Relaxed crystal structures

CdTe (P6422), relaxed in r2SCAN+rVV10:
{"group": "P6_422", "cell": {"a": 4.529, "c": 10.433}, "sites": [["Cd", "3c", 0.5, 0, 0], ["Te", "3d", 0.5, 0, 0.5]]}

Cd8BeTe9 (C222), relaxed in r2SCAN+rVV10:
{"group": "C222", "cell": {"a": 13.616, "b": 7.639, "c": 10.256}, "sites": [["Be", "2a", 0, 0, 0], ["Cd", "4e", 0.3387, 0, 0], ["Cd", "8l", 0.0806, 0.7527, 0.3269], ["Cd", "4k", 0.25, 0.25, 0.3263], ["Te", "8l", 0.0811, 0.2217, 0.1508], ["Te", "4k", 0.25, 0.25, 0.8316], ["Te", "2d", 0, 0, 0.5], ["Te", "4f", 0.3377, 0, 0.5]]}

CdTe (I-43d), relaxed in r2SCAN+rVV10:
{"group": "I-43d", "cell": {"a": 9.288}, "sites": [["Cd", "12a", 0.375, 0, 0.25], ["Te", "12b", 0.875, 0, 0.25]]}
